Relaxed structures: F-43m BeTe(110) on Pm-3m BaSnO3(110)

1 cell of BeTe(110) on 1 of BaSnO3(110), with [1-10] along [001]; the film is strained by +3.3% and +3.3% in the plane and −1.2% along its normal. The learned potential PET-MAD placed the film on the substrate, for up to three pairs of terminations. DFT then relaxed up to 6 Å on each side of the interface, with the rest of the substrate held and the rest of the film rigid, and the same atoms of each slab alone.

The interface (7 Ba, 10 Be, 21 O, 7 Sn and 10 Te atoms), relaxed in r2SCAN+rVV10:
55
Lattice="4.1233 0 0 0 5.8312 0 0 0 53.76" pbc="T T F"
O 2.063 4.471 7.369
Ba 0.001 5.684 8.378
O 0.001 2.621 8.522
Sn 2.063 2.974 8.619
O 2.062 1.304 9.817
O 2.058 4.23 10.19
O 4.123 0.017 11.449
Ba 4.121 2.889 11.499
Sn 2.061 5.826 11.453
O 2.062 1.458 12.922
O 2.062 4.373 12.922
Ba 0 0 14.379
O 0 2.916 14.379
Sn 2.062 2.916 14.379
O 2.062 1.458 15.837
O 2.062 4.373 15.837
O 0 0 17.295
Sn 2.062 0 17.295
Ba 0 2.916 17.295
O 2.062 1.458 18.753
O 2.062 4.373 18.753
Ba 0 0 20.211
O 0 2.916 20.211
Sn 2.062 2.916 20.211
O 2.062 1.458 21.669
O 2.062 4.373 21.669
O 4.122 0.015 23.115
Ba 4.12 2.91 23.134
Sn 2.061 5.826 23.12
O 2.045 4.327 24.526
O 2.069 1.388 24.675
O 4.117 2.922 25.888
Ba 0.014 5.787 25.927
Sn 2.064 2.943 26.089
O 2.135 4.585 27.293
Te 1.476 1.511 28.611
Be 2.341 5.15 28.624
Be 1.427 2.843 30.595
Te 3.435 4.273 30.598
Te 1.337 1.36 32.531
Be 3.395 5.782 32.526
Be 1.343 2.854 34.49
Te 3.406 4.292 34.489
Te 1.344 1.376 36.461
Be 3.405 5.769 36.462
Be 1.343 2.854 38.433
Te 3.406 4.292 38.432
Te 1.344 1.376 40.403
Be 3.405 5.769 40.404
Be 1.345 2.863 42.357
Te 3.408 4.3 42.369
Te 1.347 1.364 44.331
Be 3.408 5.766 44.38
Be 1.346 3.265 45.783
Te 3.409 4.365 46.389

The strained slab of F-43m BeTe(110) alone (10 Be and 10 Te atoms), relaxed in r2SCAN+rVV10:
20
Lattice="4.1233 0 0 0 5.8312 0 0 0 32" pbc="T T F"
Te 1.32 1.395 7.057
Be 3.38 0.296 7.664
Be 1.319 2.797 9.067
Te 3.381 4.226 9.116
Te 1.319 1.331 11.078
Be 3.379 5.724 11.089
Be 1.316 2.8 13.044
Te 3.379 4.238 13.043
Te 1.317 1.322 15.014
Be 3.378 5.715 15.015
Be 1.316 2.8 16.986
Te 3.379 4.238 16.985
Te 1.317 1.322 18.956
Be 3.378 5.715 18.958
Be 1.317 2.809 20.91
Te 3.381 4.246 20.922
Te 1.32 1.31 22.884
Be 3.38 5.712 22.933
Be 1.319 3.211 24.336
Te 3.382 4.311 24.943
